Relaxed structures from a DFT study of SiH4 adsorbed on hydroxylated α-Al2O3(1-102), with 4.1 terminal OH and 4.1 bridging OH per nm²

They can include metastable forms and reference structures, such as a clean host or a free molecule. Learned potentials proposed many of the starting structures, and made any amorphous part.

A slab (Al60H24O100Si), relaxed in r2SCAN+rVV10 with the first 65 atoms held:
185
Lattice="10.7983 0 0 0.6738 11.2722 0 0 0 30" pbc="T T F"
H 9.309 0.597 5
H 5.128 2.852 5.002
H 0.938 5.106 5
H 7.551 7.364 5.001
H 3.372 9.616 5.002
O 9.184 0.006 5.743
O 5 2.26 5.744
O 0.815 4.515 5.743
O 7.428 6.771 5.744
O 3.245 9.024 5.744
H 6.199 1.309 6.363
H 2.016 3.564 6.362
H 8.631 5.818 6.363
H 4.444 8.073 6.362
H 11.059 10.328 6.363
O 6.59 0.655 7.027
O 2.405 2.909 7.026
O 9.019 5.164 7.027
O 4.834 7.418 7.027
O 0.65 9.673 7.026
O 1.938 0.255 7.116
O 8.552 2.51 7.116
O 4.368 4.764 7.116
O 10.981 7.018 7.116
O 6.796 9.273 7.116
Al 8.48 0.653 7.254
Al 4.296 2.907 7.255
Al 10.91 5.162 7.255
Al 6.725 7.416 7.255
Al 2.541 9.671 7.255
Al 1.013 1.689 7.575
Al 7.627 3.944 7.575
Al 3.443 6.198 7.575
Al 10.056 8.452 7.575
Al 5.872 10.707 7.576
O 10.252 0.896 8.113
O 4.387 1.123 8.067
O 6.068 3.151 8.114
O 0.202 3.378 8.067
O 1.883 5.405 8.114
O 6.816 5.633 8.067
O 8.497 7.659 8.114
O 2.631 7.887 8.067
O 4.312 9.914 8.114
O 9.245 10.141 8.067
Al 2.867 0.288 8.807
Al 9.481 2.543 8.807
Al 5.297 4.797 8.807
Al 1.112 7.052 8.807
Al 7.726 9.306 8.807
Al 6.195 1.466 8.877
Al 2.01 3.721 8.877
Al 8.624 5.976 8.878
Al 4.439 8.23 8.877
Al 11.053 10.484 8.877
O 7.992 1.322 9.22
O 1.819 1.793 9.235
O 3.807 3.576 9.22
O 8.433 4.047 9.235
O 10.421 5.831 9.22
O 4.249 6.301 9.235
O 6.236 8.085 9.22
O 10.862 8.556 9.235
O 2.051 10.34 9.22
O 6.678 10.811 9.236
O 10.097 2.154 10.538
O 5.911 4.407 10.537
O 1.726 6.663 10.537
O 8.34 8.918 10.537
O 4.154 11.173 10.539
O 5.492 1.721 10.558
O 1.308 3.975 10.558
O 7.922 6.231 10.557
O 3.736 8.486 10.557
O 10.351 10.74 10.557
Al 8.588 0.925 10.901
Al 1.108 2.06 10.932
Al 4.402 3.177 10.901
Al 7.72 4.313 10.93
Al 11.018 5.432 10.901
Al 3.535 6.569 10.93
Al 6.831 7.687 10.9
Al 10.149 8.824 10.93
Al 2.649 9.946 10.903
Al 5.962 11.079 10.931
O 7.097 0.095 11.631
O 1.233 0.35 11.617
O 2.913 2.348 11.634
O 7.846 2.602 11.612
O 9.527 4.603 11.63
O 3.66 4.856 11.61
O 5.341 6.857 11.628
O 10.274 7.111 11.61
O 1.157 9.113 11.63
O 6.089 9.367 11.61
Al 3.038 0.638 12.326
Al 6.356 1.771 12.343
Al 9.656 2.89 12.311
Al 2.171 4.025 12.345
Al 5.467 5.145 12.307
Al 8.784 6.281 12.338
Al 1.283 7.401 12.308
Al 4.598 8.537 12.34
Al 7.896 9.654 12.307
Al 11.215 10.789 12.342
O 4.848 0.545 12.711
O 9.45 0.974 12.683
O 0.666 2.794 12.709
O 5.265 3.228 12.683
O 7.276 5.052 12.701
O 1.081 5.483 12.683
O 3.09 7.306 12.703
O 7.694 7.737 12.681
O 9.705 9.56 12.703
O 3.51 9.994 12.687
O 2.342 0.903 14.031
O 6.952 1.38 14.025
O 8.937 3.158 14.004
O 2.77 3.632 14.027
O 4.749 5.414 13.998
O 9.379 5.884 14.022
O 0.567 7.666 14.002
O 5.194 8.136 14.018
O 7.181 9.918 13.999
O 1.012 10.396 14.023
Al 5.452 0.145 14.44
Al 8.748 1.23 14.36
Al 1.286 2.397 14.443
Al 4.566 3.481 14.363
Al 7.89 4.661 14.43
Al 0.377 5.739 14.36
Al 3.702 6.918 14.432
Al 6.99 7.995 14.358
Al 10.319 9.168 14.431
Al 2.814 10.26 14.374
O 0.501 4.059 15.125
O 7.122 6.313 15.125
O 2.932 8.563 15.129
O 9.547 10.818 15.124
O 10.55 1.573 15.176
O 4.701 1.811 15.153
O 6.373 3.836 15.163
O 2.184 6.083 15.174
O 8.799 8.335 15.17
O 4.614 10.578 15.181
Al 5.562 5.521 15.647
Al 3.146 1.006 15.744
Al 9.746 3.262 15.661
Al 1.373 7.771 15.661
Al 7.99 10.02 15.658
Al 6.461 2.029 15.977
Al 2.269 4.302 15.982
Al 8.89 6.553 15.982
Al 4.703 8.805 15.987
Al 11.31 11.057 15.979
O 6.392 0.176 16.112
O 2.184 2.451 16.126
O 8.815 4.693 16.129
O 4.635 6.947 16.12
O 11.24 9.2 16.122
O 8.349 2.046 16.228
O 4.168 4.304 16.215
O 10.779 6.55 16.212
O 6.595 8.803 16.21
O 2.393 11.045 16.213
H 8.744 1.38 16.879
H 4.557 3.667 16.88
H 0.369 5.897 16.876
H 6.977 8.153 16.878
H 2.759 10.391 16.879
H 3.942 0.748 17.416
O 9.938 0.431 17.497
O 5.763 2.615 17.526
O 1.577 4.948 17.5
O 8.193 7.199 17.496
O 4.003 9.404 17.521
H 6.362 2.952 18.193
H 1.456 4.346 18.235
H 3.847 8.755 18.209
H 10.474 11.1 18.228
H 8.124 6.636 18.267
Si 3.576 1.161 18.803
H 3.374 2.619 18.907
H 2.316 0.465 19.149
H 4.688 0.688 19.651

A slab (Al60H24O100Si), relaxed in r2SCAN+rVV10 with the first 65 atoms held:
185
Lattice="10.7983 0 0 0.6738 11.2722 0 0 0 30" pbc="T T F"
H 9.309 0.597 5
H 5.128 2.852 5.002
H 0.938 5.106 5
H 7.551 7.364 5.001
H 3.372 9.616 5.002
O 9.184 0.006 5.743
O 5 2.26 5.744
O 0.815 4.515 5.743
O 7.428 6.771 5.744
O 3.245 9.024 5.744
H 6.199 1.309 6.363
H 2.016 3.564 6.362
H 8.631 5.818 6.363
H 4.444 8.073 6.362
H 11.059 10.328 6.363
O 6.59 0.655 7.027
O 2.405 2.909 7.026
O 9.019 5.164 7.027
O 4.834 7.418 7.027
O 0.65 9.673 7.026
O 1.938 0.255 7.116
O 8.552 2.51 7.116
O 4.368 4.764 7.116
O 10.981 7.018 7.116
O 6.796 9.273 7.116
Al 8.48 0.653 7.254
Al 4.296 2.907 7.255
Al 10.91 5.162 7.255
Al 6.725 7.416 7.255
Al 2.541 9.671 7.255
Al 1.013 1.689 7.575
Al 7.627 3.944 7.575
Al 3.443 6.198 7.575
Al 10.056 8.452 7.575
Al 5.872 10.707 7.576
O 10.252 0.896 8.113
O 4.387 1.123 8.067
O 6.068 3.151 8.114
O 0.202 3.378 8.067
O 1.883 5.405 8.114
O 6.816 5.633 8.067
O 8.497 7.659 8.114
O 2.631 7.887 8.067
O 4.312 9.914 8.114
O 9.245 10.141 8.067
Al 2.867 0.288 8.807
Al 9.481 2.543 8.807
Al 5.297 4.797 8.807
Al 1.112 7.052 8.807
Al 7.726 9.306 8.807
Al 6.195 1.466 8.877
Al 2.01 3.721 8.877
Al 8.624 5.976 8.878
Al 4.439 8.23 8.877
Al 11.053 10.484 8.877
O 7.992 1.322 9.22
O 1.819 1.793 9.235
O 3.807 3.576 9.22
O 8.433 4.047 9.235
O 10.421 5.831 9.22
O 4.249 6.301 9.235
O 6.236 8.085 9.22
O 10.862 8.556 9.235
O 2.051 10.34 9.22
O 6.678 10.811 9.236
O 10.097 2.154 10.537
O 5.914 4.406 10.537
O 1.725 6.663 10.536
O 8.338 8.92 10.539
O 4.153 11.172 10.537
O 5.494 1.72 10.557
O 1.307 3.976 10.558
O 7.922 6.233 10.559
O 3.737 8.486 10.557
O 10.351 10.739 10.558
Al 8.592 0.924 10.901
Al 1.109 2.057 10.932
Al 4.401 3.175 10.9
Al 7.723 4.313 10.931
Al 11.018 5.437 10.901
Al 3.532 6.567 10.93
Al 6.829 7.691 10.902
Al 10.148 8.827 10.93
Al 2.651 9.946 10.905
Al 5.957 11.077 10.926
O 7.099 0.098 11.639
O 1.232 0.349 11.617
O 2.915 2.345 11.632
O 7.848 2.6 11.617
O 9.527 4.604 11.629
O 3.661 4.851 11.609
O 5.341 6.854 11.624
O 10.273 7.116 11.611
O 1.156 9.114 11.632
O 6.089 9.369 11.615
Al 3.03 0.637 12.334
Al 6.361 1.764 12.338
Al 9.664 2.893 12.31
Al 2.161 4.024 12.337
Al 5.47 5.144 12.302
Al 8.785 6.288 12.337
Al 1.28 7.404 12.315
Al 4.592 8.537 12.34
Al 7.896 9.656 12.316
Al 11.221 10.784 12.348
O 4.85 0.543 12.696
O 9.456 0.972 12.68
O 0.669 2.789 12.708
O 5.276 3.223 12.681
O 7.278 5.054 12.705
O 1.077 5.486 12.681
O 3.088 7.3 12.698
O 7.693 7.744 12.688
O 9.702 9.563 12.711
O 3.507 9.995 12.687
O 2.365 0.899 14.044
O 6.968 1.366 14.046
O 8.943 3.159 14.001
O 2.758 3.634 14.012
O 4.749 5.395 13.996
O 9.381 5.888 14.019
O 0.566 7.669 14.011
O 5.194 8.119 14.005
O 7.17 9.937 14.02
O 1.008 10.4 14.031
Al 4.531 3.478 14.336
Al 5.388 0.122 14.412
Al 8.797 1.219 14.363
Al 1.319 2.374 14.45
Al 7.915 4.678 14.428
Al 0.379 5.748 14.364
Al 3.696 6.911 14.425
Al 6.978 7.99 14.365
Al 10.32 9.174 14.445
Al 2.822 10.286 14.393
O 4.719 1.815 15.1
O 0.505 4.061 15.122
O 7.126 6.31 15.128
O 2.927 8.559 15.117
O 9.526 10.82 15.143
O 10.564 1.569 15.171
O 6.388 3.842 15.182
O 2.178 6.079 15.172
O 8.784 8.339 15.177
O 4.618 10.547 15.159
Al 5.566 5.521 15.639
Al 9.761 3.262 15.657
Al 1.378 7.778 15.683
Al 7.979 10.007 15.674
Al 6.516 2.063 15.791
Al 3.193 0.995 15.881
Al 2.239 4.306 15.986
Al 8.89 6.557 16.004
Al 4.659 8.781 16.001
Al 11.336 11.055 16.013
O 2.203 2.464 16.127
O 8.824 4.692 16.127
O 4.629 6.929 16.097
O 11.23 9.204 16.128
O 6.339 0.188 16.18
O 8.359 2.042 16.198
O 4.157 4.296 16.209
O 10.775 6.556 16.224
O 6.567 8.803 16.218
O 2.404 11.037 16.231
H 8.757 1.379 16.87
H 4.432 3.627 16.864
H 0.37 5.904 16.891
H 6.952 8.162 16.895
H 2.807 10.34 16.883
H 4.093 0.749 17.339
O 9.92 0.477 17.484
O 5.843 2.342 17.491
O 1.556 4.956 17.499
O 8.161 7.204 17.494
O 3.777 9.285 17.472
Si 5.573 0.541 18.138
H 6.456 2.736 18.122
H 4.29 9.652 18.198
H 5.971 10.344 18.249
H 10.404 11.202 18.247
H 1.467 4.39 18.266
H 8.196 6.753 18.336
H 7.028 0.52 18.557
H 4.914 1.05 19.387

A slab (Al60H24O100Si), relaxed in r2SCAN+rVV10 with the first 65 atoms held:
185
Lattice="10.7983 0 0 0.6738 11.2722 0 0 0 30" pbc="T T F"
H 9.309 0.597 5
H 5.128 2.852 5.002
H 0.938 5.106 5
H 7.551 7.364 5.001
H 3.372 9.616 5.002
O 9.184 0.006 5.743
O 5 2.26 5.744
O 0.815 4.515 5.743
O 7.428 6.771 5.744
O 3.245 9.024 5.744
H 6.199 1.309 6.363
H 2.016 3.564 6.362
H 8.631 5.818 6.363
H 4.444 8.073 6.362
H 11.059 10.328 6.363
O 6.59 0.655 7.027
O 2.405 2.909 7.026
O 9.019 5.164 7.027
O 4.834 7.418 7.027
O 0.65 9.673 7.026
O 1.938 0.255 7.116
O 8.552 2.51 7.116
O 4.368 4.764 7.116
O 10.981 7.018 7.116
O 6.796 9.273 7.116
Al 8.48 0.653 7.254
Al 4.296 2.907 7.255
Al 10.91 5.162 7.255
Al 6.725 7.416 7.255
Al 2.541 9.671 7.255
Al 1.013 1.689 7.575
Al 7.627 3.944 7.575
Al 3.443 6.198 7.575
Al 10.056 8.452 7.575
Al 5.872 10.707 7.576
O 10.252 0.896 8.113
O 4.387 1.123 8.067
O 6.068 3.151 8.114
O 0.202 3.378 8.067
O 1.883 5.405 8.114
O 6.816 5.633 8.067
O 8.497 7.659 8.114
O 2.631 7.887 8.067
O 4.312 9.914 8.114
O 9.245 10.141 8.067
Al 2.867 0.288 8.807
Al 9.481 2.543 8.807
Al 5.297 4.797 8.807
Al 1.112 7.052 8.807
Al 7.726 9.306 8.807
Al 6.195 1.466 8.877
Al 2.01 3.721 8.877
Al 8.624 5.976 8.878
Al 4.439 8.23 8.877
Al 11.053 10.484 8.877
O 7.992 1.322 9.22
O 1.819 1.793 9.235
O 3.807 3.576 9.22
O 8.433 4.047 9.235
O 10.421 5.831 9.22
O 4.249 6.301 9.235
O 6.236 8.085 9.22
O 10.862 8.556 9.235
O 2.051 10.34 9.22
O 6.678 10.811 9.236
O 10.096 2.154 10.537
O 5.912 4.408 10.537
O 1.726 6.664 10.537
O 8.339 8.917 10.539
O 4.157 11.171 10.537
O 5.493 1.72 10.558
O 1.308 3.977 10.557
O 7.921 6.231 10.559
O 3.737 8.486 10.557
O 10.35 10.739 10.557
Al 8.587 0.923 10.902
Al 1.106 2.059 10.93
Al 4.404 3.177 10.9
Al 7.72 4.314 10.93
Al 11.016 5.434 10.901
Al 3.534 6.569 10.929
Al 6.833 7.691 10.903
Al 10.146 8.825 10.93
Al 2.647 9.943 10.901
Al 5.966 11.077 10.932
O 7.098 0.092 11.633
O 1.232 0.348 11.611
O 2.914 2.348 11.629
O 7.844 2.602 11.61
O 9.526 4.604 11.632
O 3.661 4.857 11.609
O 5.342 6.858 11.629
O 10.274 7.112 11.612
O 1.156 9.113 11.629
O 6.092 9.366 11.617
Al 3.043 0.635 12.31
Al 6.355 1.769 12.344
Al 9.652 2.889 12.309
Al 2.171 4.026 12.337
Al 5.467 5.145 12.308
Al 8.783 6.282 12.342
Al 1.281 7.402 12.309
Al 4.599 8.535 12.34
Al 7.897 9.656 12.325
Al 11.213 10.79 12.341
O 4.851 0.538 12.709
O 9.449 0.973 12.682
O 0.664 2.798 12.7
O 5.266 3.228 12.683
O 7.276 5.053 12.706
O 1.082 5.484 12.682
O 3.09 7.306 12.702
O 7.695 7.738 12.688
O 9.706 9.561 12.708
O 3.509 9.992 12.682
O 2.326 0.904 14.001
O 6.953 1.374 14.024
O 8.937 3.161 13.998
O 2.767 3.631 14.018
O 4.752 5.412 14.001
O 9.382 5.889 14.027
O 0.567 7.67 14.006
O 5.192 8.139 14.02
O 7.199 9.916 14.031
O 1.011 10.394 14.022
Al 5.474 0.142 14.445
Al 8.747 1.225 14.364
Al 1.278 2.407 14.43
Al 4.562 3.479 14.362
Al 7.882 4.65 14.432
Al 0.388 5.738 14.361
Al 3.703 6.912 14.429
Al 6.992 8.006 14.368
Al 10.314 9.177 14.44
Al 2.806 10.252 14.36
O 4.691 1.8 15.129
O 0.506 4.056 15.126
O 7.117 6.311 15.134
O 2.931 8.564 15.123
O 9.554 10.819 15.138
O 10.557 1.576 15.156
O 6.367 3.827 15.173
O 2.186 6.082 15.172
O 8.802 8.322 15.183
O 4.614 10.588 15.174
Al 3.134 1.007 15.661
Al 9.746 3.258 15.657
Al 5.554 5.514 15.658
Al 1.374 7.774 15.664
Al 8.01 10.02 15.744
Al 8.904 6.54 15.937
Al 6.464 2.041 15.99
Al 2.276 4.296 15.986
Al 4.684 8.807 15.976
Al 11.324 11.074 15.988
O 6.381 0.191 16.131
O 2.206 2.441 16.12
O 8.818 4.691 16.119
O 4.628 6.947 16.122
O 11.251 9.21 16.133
O 8.355 2.042 16.206
O 4.166 4.296 16.213
O 10.785 6.551 16.213
O 6.569 8.793 16.208
O 2.414 11.061 16.209
H 8.776 1.399 16.873
H 4.558 3.643 16.877
H 0.376 5.895 16.877
H 6.902 8.133 16.866
H 2.8 10.408 16.876
O 9.986 0.52 17.48
O 5.766 2.701 17.499
O 1.571 4.945 17.496
O 8.231 7.125 17.521
O 3.994 9.447 17.496
H 8.692 9.631 17.54
H 5.642 2.112 18.244
H 1.442 4.352 18.237
H 8.058 6.423 18.154
H 3.857 8.852 18.233
H 9.836 0.008 18.277
H 10.294 8.071 18.734
Si 9.133 8.97 18.816
H 9.649 10.19 19.528
H 7.988 8.54 19.645

A slab (Al60H24O100Si), relaxed in r2SCAN+rVV10 with the first 65 atoms held:
185
Lattice="10.7983 0 0 0.6738 11.2722 0 0 0 30" pbc="T T F"
H 9.309 0.597 5
H 5.128 2.852 5.002
H 0.938 5.106 5
H 7.551 7.364 5.001
H 3.372 9.616 5.002
O 9.184 0.006 5.743
O 5 2.26 5.744
O 0.815 4.515 5.743
O 7.428 6.771 5.744
O 3.245 9.024 5.744
H 6.199 1.309 6.363
H 2.016 3.564 6.362
H 8.631 5.818 6.363
H 4.444 8.073 6.362
H 11.059 10.328 6.363
O 6.59 0.655 7.027
O 2.405 2.909 7.026
O 9.019 5.164 7.027
O 4.834 7.418 7.027
O 0.65 9.673 7.026
O 1.938 0.255 7.116
O 8.552 2.51 7.116
O 4.368 4.764 7.116
O 10.981 7.018 7.116
O 6.796 9.273 7.116
Al 8.48 0.653 7.254
Al 4.296 2.907 7.255
Al 10.91 5.162 7.255
Al 6.725 7.416 7.255
Al 2.541 9.671 7.255
Al 1.013 1.689 7.575
Al 7.627 3.944 7.575
Al 3.443 6.198 7.575
Al 10.056 8.452 7.575
Al 5.872 10.707 7.576
O 10.252 0.896 8.113
O 4.387 1.123 8.067
O 6.068 3.151 8.114
O 0.202 3.378 8.067
O 1.883 5.405 8.114
O 6.816 5.633 8.067
O 8.497 7.659 8.114
O 2.631 7.887 8.067
O 4.312 9.914 8.114
O 9.245 10.141 8.067
Al 2.867 0.288 8.807
Al 9.481 2.543 8.807
Al 5.297 4.797 8.807
Al 1.112 7.052 8.807
Al 7.726 9.306 8.807
Al 6.195 1.466 8.877
Al 2.01 3.721 8.877
Al 8.624 5.976 8.878
Al 4.439 8.23 8.877
Al 11.053 10.484 8.877
O 7.992 1.322 9.22
O 1.819 1.793 9.235
O 3.807 3.576 9.22
O 8.433 4.047 9.235
O 10.421 5.831 9.22
O 4.249 6.301 9.235
O 6.236 8.085 9.22
O 10.862 8.556 9.235
O 2.051 10.34 9.22
O 6.678 10.811 9.236
O 10.092 2.151 10.537
O 5.914 4.405 10.535
O 1.726 6.662 10.534
O 8.336 8.924 10.541
O 4.158 11.171 10.539
O 5.495 1.715 10.56
O 1.306 3.974 10.555
O 7.924 6.238 10.557
O 3.739 8.488 10.556
O 10.349 10.74 10.557
Al 8.586 0.923 10.903
Al 1.105 2.058 10.929
Al 4.405 3.173 10.899
Al 7.723 4.314 10.932
Al 11.015 5.433 10.9
Al 3.534 6.568 10.927
Al 6.836 7.698 10.904
Al 10.143 8.826 10.929
Al 2.647 9.942 10.901
Al 5.967 11.077 10.929
O 1.232 0.347 11.61
O 2.914 2.344 11.626
O 7.84 2.597 11.623
O 9.526 4.599 11.623
O 3.662 4.853 11.602
O 5.343 6.861 11.623
O 10.274 7.114 11.608
O 1.157 9.112 11.627
O 6.094 9.375 11.629
O 7.098 0.097 11.655
Al 3.036 0.635 12.311
Al 9.655 2.888 12.31
Al 2.167 4.026 12.33
Al 5.472 5.147 12.296
Al 8.783 6.291 12.335
Al 1.279 7.4 12.309
Al 4.598 8.535 12.339
Al 7.898 9.658 12.348
Al 11.215 10.787 12.34
Al 6.356 1.764 12.358
O 4.851 0.54 12.71
O 9.447 0.97 12.684
O 0.663 2.792 12.7
O 5.266 3.218 12.68
O 7.279 5.057 12.689
O 1.08 5.482 12.678
O 3.088 7.303 12.694
O 7.694 7.751 12.695
O 9.709 9.558 12.707
O 3.512 9.995 12.685
O 2.341 0.904 14.011
O 8.933 3.149 13.997
O 2.759 3.624 14.006
O 4.746 5.408 13.974
O 9.387 5.875 14.005
O 0.574 7.665 14.006
O 5.19 8.142 14.012
O 1.017 10.396 14.015
O 6.936 1.347 14.093
O 7.215 9.936 14.083
Al 4.541 3.489 14.346
Al 5.445 0.12 14.419
Al 8.768 1.214 14.371
Al 1.286 2.405 14.433
Al 7.911 4.68 14.411
Al 0.38 5.74 14.363
Al 3.693 6.897 14.415
Al 6.987 8.011 14.384
Al 10.33 9.166 14.433
Al 2.806 10.256 14.366
O 4.711 1.799 15.143
O 6.38 3.849 15.111
O 0.507 4.053 15.124
O 7.12 6.309 15.108
O 2.931 8.563 15.115
O 9.56 10.816 15.124
O 10.564 1.574 15.166
O 2.177 6.076 15.166
O 8.815 8.3 15.182
O 4.634 10.591 15.185
Al 5.564 5.517 15.631
Al 3.14 1.005 15.694
Al 9.749 3.258 15.654
Al 1.377 7.768 15.681
Al 8.113 9.932 15.832
Al 6.487 2.163 15.914
Al 2.276 4.299 15.991
Al 8.883 6.542 16.006
Al 4.66 8.755 15.973
Al 11.327 11.062 15.995
O 2.212 2.445 16.121
O 8.817 4.686 16.108
O 4.611 6.918 16.087
O 11.251 9.208 16.119
O 8.355 2.026 16.199
O 4.171 4.292 16.17
O 10.777 6.547 16.222
O 6.539 8.76 16.2
O 2.419 11.056 16.213
O 6.349 0.184 16.26
H 4.601 3.667 16.846
H 8.791 1.38 16.872
H 0.372 5.895 16.885
H 6.914 8.12 16.885
H 2.812 10.384 16.875
O 5.851 2.863 17.432
O 9.95 0.485 17.487
O 1.575 4.944 17.496
O 8.125 7.139 17.5
O 3.832 9.313 17.456
H 8.317 10.048 17.501
Si 6.808 11.049 17.926
H 4.772 0.475 18.024
H 10.3 11.131 18.139
H 5.722 2.365 18.238
H 1.479 4.377 18.262
H 8.028 6.558 18.254
H 4.28 9.457 18.289
H 6.43 9.777 18.59
H 7.012 0.61 18.785
